Relaxed structures: P63/mmc Ti2AlC(0001) on Fd-3m HfMo2(111)

3 cells of Ti2AlC(0001) on 1 of HfMo2(111), with [01-10] along [10-1]; the film is strained by +0.8% and +0.8% in the plane and −0.4% along its normal. The learned potential PET-MAD placed the film on the substrate, for up to three pairs of terminations. DFT then relaxed up to 6 Å on each side of the interface, with the rest of the substrate held and the rest of the film rigid, and the same atoms of each slab alone.

The strained slab of P63/mmc Ti2AlC(0001) alone (6 Al, 6 C and 12 Ti atoms), relaxed in r2SCAN+rVV10:
24
Lattice="5.3282 0 0 -2.6641 4.6144 0 0 0 25.6" pbc="T T F"
Ti 2.661 1.535 7.153
Ti -0.003 3.073 7.153
Ti 2.661 4.611 7.153
C 4.436 1.533 8.259
C 1.772 3.071 8.259
C -0.892 4.609 8.259
Ti 0.885 1.535 9.43
Ti 3.549 3.073 9.429
Ti 0.885 4.611 9.429
Al 2.657 1.53 11.684
Al -0.007 3.068 11.684
Al 2.657 4.606 11.684
Ti 0.882 1.528 13.925
Ti 3.546 3.066 13.925
Ti 0.882 4.604 13.925
C 4.434 1.527 15.066
C 1.77 3.065 15.066
C -0.895 4.603 15.066
Ti 2.658 1.528 16.221
Ti -0.007 3.066 16.221
Ti 2.658 4.604 16.221
Al 0.89 1.527 18.446
Al 3.554 3.066 18.446
Al 0.89 4.604 18.446

The interface (6 Al, 6 C, 6 Hf, 12 Mo and 12 Ti atoms), relaxed in r2SCAN+rVV10:
42
Lattice="5.3282 0 0 -2.6641 4.6144 0 0 0 38.4" pbc="T T F"
Hf 2.669 1.548 6.896
Mo 0.009 0.002 7.311
Hf 0.009 3.083 7.828
Mo 1.337 0.77 9.428
Mo 4.001 0.77 9.432
Mo 2.668 3.074 9.43
Hf 0.003 3.079 11.057
Mo 2.664 1.537 11.58
Hf 0 0 12.123
Mo 2.661 0.003 13.756
Mo 1.333 2.303 13.754
Mo 3.989 2.306 13.757
Hf 2.657 4.614 15.396
Mo -0.005 3.075 15.907
Hf 2.659 1.535 16.496
Mo 0.007 1.519 18.092
Mo -1.361 3.838 18.085
Mo 1.33 3.856 18.089
Al 2.659 1.53 19.552
Al -0.017 3.08 20.298
Al 2.664 4.598 20.298
Ti 3.543 0.011 22.452
Ti 0.902 1.536 22.451
Ti 3.542 3.059 22.457
C -0.881 1.535 23.59
C 1.769 3.081 23.591
C -0.894 4.604 23.591
Ti 2.662 1.534 24.734
Ti -0.002 3.074 24.738
Ti 2.663 4.612 24.738
Al 3.553 0.002 26.997
Al 0.889 1.54 26.997
Al -1.775 3.078 26.997
Ti 0 0 29.249
Ti 2.664 1.538 29.249
Ti 0 3.076 29.249
C 1.776 0 30.392
C -0.888 1.538 30.392
C 1.776 3.076 30.392
Ti 0.886 1.537 31.529
Ti 3.55 3.075 31.529
Ti 0.886 4.614 31.529

The strained slab of P63/mmc Ti2AlC(0001) alone (6 Al, 6 C and 12 Ti atoms), relaxed in r2SCAN+rVV10:
24
Lattice="5.3282 0 0 -2.6641 4.6144 0 0 0 25.6" pbc="T T F"
Al 2.66 1.527 7.149
Al -0.004 3.066 7.149
Al 2.66 4.604 7.149
Ti 0.882 1.524 9.363
Ti 3.546 3.062 9.363
Ti 0.882 4.6 9.363
C 4.434 1.524 10.52
C 1.77 3.062 10.52
C -0.894 4.601 10.52
Ti 2.659 1.526 11.649
Ti -0.005 3.064 11.649
Ti 2.659 4.602 11.649
Al 0.882 1.526 13.915
Al 3.546 3.064 13.915
Al 0.882 4.602 13.915
Ti 2.657 1.525 16.167
Ti -0.007 3.063 16.167
Ti 2.657 4.601 16.167
C 4.433 1.524 17.31
C 1.769 3.062 17.31
C -0.895 4.601 17.31
Ti 0.88 1.524 18.447
Ti 3.544 3.062 18.447
Ti 0.88 4.6 18.447

The interface (6 Al, 6 C, 6 Hf, 12 Mo and 12 Ti atoms), relaxed in r2SCAN+rVV10:
42
Lattice="5.3282 0 0 -2.6641 4.6144 0 0 0 38.4" pbc="T T F"
Mo 1.289 0.737 7.168
Mo 4.044 0.738 7.167
Mo 2.661 3.127 7.176
Hf 0 3.077 8.642
Mo 2.664 1.537 9.223
Hf 5.326 0 9.761
Mo -1.331 2.306 11.361
Mo 1.331 2.306 11.361
Mo -0.002 4.61 11.359
Hf 0 0 12.978
Mo 0.002 3.074 13.527
Hf 2.662 1.539 14.079
Mo -0.003 1.539 15.69
Mo -1.33 3.843 15.694
Mo 1.328 3.845 15.69
Hf 2.663 1.536 17.321
Mo -2.663 4.611 17.856
Hf -0.001 3.074 18.334
Al 1.365 0.729 19.995
Al 4.014 0.81 19.993
Al 2.617 3.066 19.995
Ti 0.008 3.077 22.168
Ti 2.67 1.537 22.318
Ti -2.658 4.613 22.34
C 0.888 1.549 23.415
C -1.756 3.074 23.415
C 0.888 4.602 23.414
Ti -0.877 1.549 24.554
Ti 1.77 3.074 24.554
Ti -0.873 4.604 24.553
Al 0.009 0.003 26.819
Al 2.673 1.541 26.819
Al 0.009 3.079 26.819
Ti 1.784 0.002 29.071
Ti -0.88 1.54 29.071
Ti 1.784 3.078 29.071
C 3.56 0.001 30.214
C 0.896 1.539 30.214
C -1.769 3.078 30.214
Ti 0.006 0.001 31.351
Ti 2.67 1.539 31.351
Ti 0.006 3.077 31.351
